Relaxed structures: Fm-3m Na2Te(110) on I4/mmm CaO2(001)

3 cells of Na2Te(110) on 10 of CaO2(001), with [001] along [120]; the film is strained by +1.3% and −4.5% in the plane and +1.0% along its normal. The learned potential PET-MAD placed the film on the substrate, for up to three pairs of terminations. DFT then relaxed up to 6 Å on each side of the interface, with the rest of the substrate held and the rest of the film rigid, and the same atoms of each slab alone.

The interface (60 Ca, 48 Na, 120 O and 24 Te atoms), relaxed in r2SCAN+rVV10:
252
Lattice="3.2731 6.5462 0 -13.0925 6.5462 0 0 0 51.84" pbc="T T F"
O -3.276 3.264 6.676
O -0.003 3.264 6.676
O -9.822 6.537 6.676
O -6.549 6.537 6.676
O -3.276 6.537 6.676
O -0.003 6.537 6.676
O -9.822 9.81 6.676
O -6.549 9.81 6.676
O -3.276 9.81 6.676
O -9.822 13.084 6.676
Ca -1.639 1.629 7.499
Ca -8.185 4.902 7.499
Ca -4.912 4.902 7.499
Ca -1.639 4.902 7.499
Ca 1.634 4.902 7.499
Ca -11.459 8.175 7.499
Ca -8.185 8.175 7.499
Ca -4.912 8.175 7.499
Ca -1.639 8.175 7.499
Ca -8.185 11.449 7.499
O -3.273 3.267 8.185
O 0 3.267 8.185
O -9.82 6.54 8.185
O -6.547 6.54 8.185
O -3.273 6.54 8.185
O 0 6.54 8.185
O -9.82 9.813 8.185
O -6.546 9.813 8.185
O -3.273 9.813 8.185
O -9.82 13.086 8.185
O -1.651 1.641 10.038
O -8.197 4.914 10.038
O -4.924 4.914 10.038
O -1.651 4.914 10.038
O 1.622 4.914 10.038
O -11.47 8.188 10.038
O -8.197 8.188 10.038
O -4.924 8.188 10.038
O -1.651 8.188 10.038
O -8.197 11.461 10.038
Ca -3.283 3.274 10.8
Ca -0.01 3.274 10.8
Ca -9.829 6.547 10.8
Ca -6.556 6.547 10.8
Ca -3.283 6.547 10.8
Ca -0.01 6.547 10.8
Ca 3.264 6.547 10.8
Ca -9.829 9.82 10.8
Ca -6.556 9.82 10.8
Ca -3.283 9.82 10.8
O -1.637 1.637 11.536
O -8.183 4.91 11.536
O -4.91 4.91 11.536
O -1.637 4.91 11.536
O 1.637 4.91 11.536
O -11.456 8.183 11.536
O -8.183 8.183 11.536
O -4.91 8.183 11.536
O -1.637 8.183 11.536
O -8.183 11.456 11.536
O 0 0 13.349
O -6.546 3.273 13.349
O -3.273 3.273 13.349
O 0 3.273 13.349
O -9.819 6.546 13.349
O -6.546 6.546 13.349
O -3.273 6.546 13.349
O 0 6.546 13.349
O -9.819 9.819 13.349
O -6.546 9.819 13.349
Ca -1.637 1.637 14.101
Ca -8.183 4.91 14.101
Ca -4.91 4.91 14.101
Ca -1.637 4.91 14.101
Ca 1.637 4.91 14.101
Ca -11.456 8.183 14.101
Ca -8.183 8.183 14.101
Ca -4.91 8.183 14.101
Ca -1.637 8.183 14.101
Ca -8.183 11.456 14.101
O 0 0 14.853
O -6.546 3.273 14.853
O -3.273 3.273 14.853
O 0 3.273 14.853
O -9.819 6.546 14.853
O -6.546 6.546 14.853
O -3.273 6.546 14.853
O 0 6.546 14.853
O -9.819 9.819 14.853
O -6.546 9.819 14.853
O -1.637 1.637 16.666
O -8.183 4.91 16.666
O -4.91 4.91 16.666
O -1.637 4.91 16.666
O 1.637 4.91 16.666
O -11.456 8.183 16.666
O -8.183 8.183 16.666
O -4.91 8.183 16.666
O -1.637 8.183 16.666
O -8.183 11.456 16.666
Ca 0 0 17.418
Ca -6.546 3.273 17.418
Ca -3.273 3.273 17.418
Ca 0 3.273 17.418
Ca -9.819 6.546 17.418
Ca -6.546 6.546 17.418
Ca -3.273 6.546 17.418
Ca 0 6.546 17.418
Ca -9.819 9.819 17.418
Ca -6.546 9.819 17.418
O -1.637 1.637 18.169
O -8.183 4.91 18.169
O -4.91 4.91 18.169
O -1.637 4.91 18.169
O 1.637 4.91 18.169
O -11.456 8.183 18.169
O -8.183 8.183 18.169
O -4.91 8.183 18.169
O -1.637 8.183 18.169
O -8.183 11.456 18.169
O 0 0 19.983
O -6.546 3.273 19.983
O -3.273 3.273 19.983
O 0 3.273 19.983
O -9.819 6.546 19.983
O -6.546 6.546 19.983
O -3.273 6.546 19.983
O 0 6.546 19.983
O -9.819 9.819 19.983
O -6.546 9.819 19.983
Ca -8.177 4.903 20.638
Ca -11.421 8.155 20.598
Ca -1.636 1.61 20.726
Ca -4.903 4.882 20.674
Ca -1.598 4.911 20.681
Ca 1.66 4.901 20.71
Ca -8.177 8.188 20.655
Ca -4.87 8.198 20.795
Ca -1.621 8.17 20.819
Ca -8.142 11.468 21.099
O 0.05 3.221 21.466
O -6.487 3.291 21.478
O -3.198 3.275 21.468
O -6.525 6.485 21.462
O -3.234 6.458 21.472
O 0.021 6.51 21.479
O -13.056 6.6 21.466
O -9.727 6.578 21.482
O -9.831 9.764 21.474
O -6.495 9.805 21.476
O -4.998 8.197 23.176
O -1.663 1.628 23.286
O 1.526 4.892 23.26
O -1.796 8.37 23.342
O -1.686 4.996 23.448
O -8.321 8.021 23.427
O -8.238 11.443 23.439
O -4.939 4.911 23.485
O -11.489 8.153 23.595
O -8.204 4.854 23.685
Ca -3.277 3.268 23.847
Ca -0.046 3.258 23.841
Ca -6.545 6.589 23.777
Ca -9.836 13.012 23.794
Ca -3.319 6.641 23.884
Ca -9.801 9.771 23.916
Ca -6.643 9.816 23.913
Ca -9.882 6.383 24.439
Ca 0.066 6.482 24.381
Ca -6.531 3.325 24.5
O 1.74 4.804 24.743
O -4.947 8.193 24.696
O -1.545 1.589 24.791
O -1.542 8.115 24.808
O -1.512 4.782 24.934
O -8.211 8.299 24.903
O -4.603 4.843 24.957
O -7.754 5.245 25.062
O -11.531 8.152 25.105
O -6.869 10.902 25.996
Na -0.034 1.057 26.88
Na 1.627 3.824 26.911
Na -6.807 8.564 26.866
Te -8.531 11.301 27.027
Na -2.459 5.927 27.122
Na -4.193 2.65 27.241
Na -8.342 4.893 27.219
Te 0.513 6.552 27.544
Te -3.826 8.721 27.516
Te 1.027 2.313 29.649
Te -7.754 6.716 29.645
Te -3.358 4.428 29.745
Na -10.757 6.136 29.734
Na -9.066 9.463 29.712
Na -6.364 3.92 29.849
Na -4.732 7.162 29.838
Na -1.978 1.714 29.865
Na -0.375 4.998 29.899
Na 0.199 0.696 32.35
Na -4.166 2.878 32.35
Na 1.798 3.9 32.349
Na -8.53 5.06 32.35
Na -2.566 6.082 32.349
Te 0.453 6.663 32.35
Na -6.93 8.264 32.349
Te -3.911 8.845 32.35
Te -8.275 11.027 32.35
Na -2.02 1.718 34.929
Te 0.998 2.299 34.93
Na -6.384 3.9 34.929
Te -3.366 4.481 34.93
Na -0.347 5.06 34.93
Na -10.749 6.082 34.929
Te -7.73 6.663 34.93
Na -4.711 7.242 34.93
Na -9.075 9.425 34.93
Na 0.199 0.696 37.51
Na -4.166 2.878 37.51
Na 1.798 3.9 37.509
Na -8.53 5.06 37.51
Na -2.566 6.082 37.509
Te 0.453 6.663 37.511
Na -6.93 8.264 37.509
Te -3.911 8.845 37.511
Te -8.275 11.027 37.511
Na -2.02 1.718 40.09
Te 0.998 2.299 40.091
Na -6.384 3.9 40.09
Te -3.366 4.481 40.091
Na -0.347 5.06 40.091
Na -10.749 6.082 40.09
Te -7.73 6.663 40.091
Na -4.711 7.242 40.091
Na -9.075 9.425 40.091
Na 0.209 0.72 42.66
Na -4.155 2.902 42.66
Na 1.781 3.875 42.663
Na -8.52 5.084 42.66
Na -2.583 6.058 42.663
Te 0.45 6.665 42.728
Na -6.947 8.24 42.663
Te -3.914 8.847 42.728
Te -8.279 11.029 42.728
Na -1.943 1.872 45.148
Na -6.307 4.054 45.148
Na -0.429 4.899 45.146
Na -10.671 6.236 45.148
Na -4.793 7.082 45.146
Na -9.157 9.264 45.146
Te 0.997 2.295 45.203
Te -3.367 4.478 45.203
Te -7.731 6.66 45.203

The strained slab of Fm-3m Na2Te(110) alone (48 Na and 24 Te atoms), relaxed in r2SCAN+rVV10:
72
Lattice="3.2731 6.5462 0 -13.0925 6.5462 0 0 0 32" pbc="T T F"
Te 0.458 6.668 7.018
Te -3.906 8.85 7.018
Te -8.27 11.032 7.018
Na 0.122 0.542 7.074
Na -4.242 2.724 7.074
Na 1.881 4.061 7.072
Na -8.606 4.906 7.074
Na -2.483 6.243 7.072
Na -6.847 8.425 7.072
Te 1.002 2.307 9.493
Te -3.362 4.489 9.493
Te -7.726 6.671 9.493
Na -2.028 1.7 9.559
Na -6.392 3.882 9.559
Na -0.329 5.09 9.559
Na -10.756 6.064 9.559
Na -4.694 7.272 9.559
Na -9.058 9.454 9.559
Na 0.204 0.703 12.129
Na -4.16 2.885 12.129
Na 1.804 3.906 12.128
Na -8.524 5.067 12.129
Na -2.56 6.089 12.128
Te 0.459 6.67 12.129
Na -6.925 8.271 12.128
Te -3.906 8.851 12.129
Te -8.27 11.034 12.129
Na -2.015 1.724 14.708
Te 1.004 2.305 14.71
Na -6.379 3.907 14.708
Te -3.36 4.487 14.71
Na -0.341 5.067 14.71
Na -10.743 6.089 14.708
Te -7.724 6.67 14.71
Na -4.706 7.249 14.71
Na -9.07 9.431 14.71
Na 0.204 0.703 17.29
Na -4.16 2.885 17.29
Na 1.804 3.906 17.289
Na -8.524 5.067 17.29
Na -2.56 6.089 17.289
Te 0.459 6.67 17.29
Na -6.925 8.271 17.289
Te -3.906 8.851 17.29
Te -8.27 11.034 17.29
Na -2.015 1.724 19.869
Te 1.004 2.305 19.87
Na -6.379 3.907 19.869
Te -3.36 4.487 19.87
Na -0.341 5.067 19.87
Na -10.743 6.089 19.869
Te -7.724 6.67 19.87
Na -4.706 7.249 19.87
Na -9.07 9.431 19.87
Na 0.214 0.726 22.439
Na -4.15 2.908 22.439
Na 1.787 3.882 22.442
Na -8.514 5.09 22.439
Na -2.577 6.064 22.442
Na -6.941 8.246 22.442
Te 0.455 6.672 22.507
Te -3.909 8.854 22.507
Te -8.273 11.036 22.507
Na -1.938 1.878 24.927
Na -6.302 4.06 24.927
Na -0.423 4.906 24.925
Na -10.666 6.242 24.927
Na -4.787 7.088 24.925
Na -9.151 9.27 24.925
Te 1.003 2.302 24.982
Te -3.361 4.484 24.982
Te -7.726 6.666 24.982
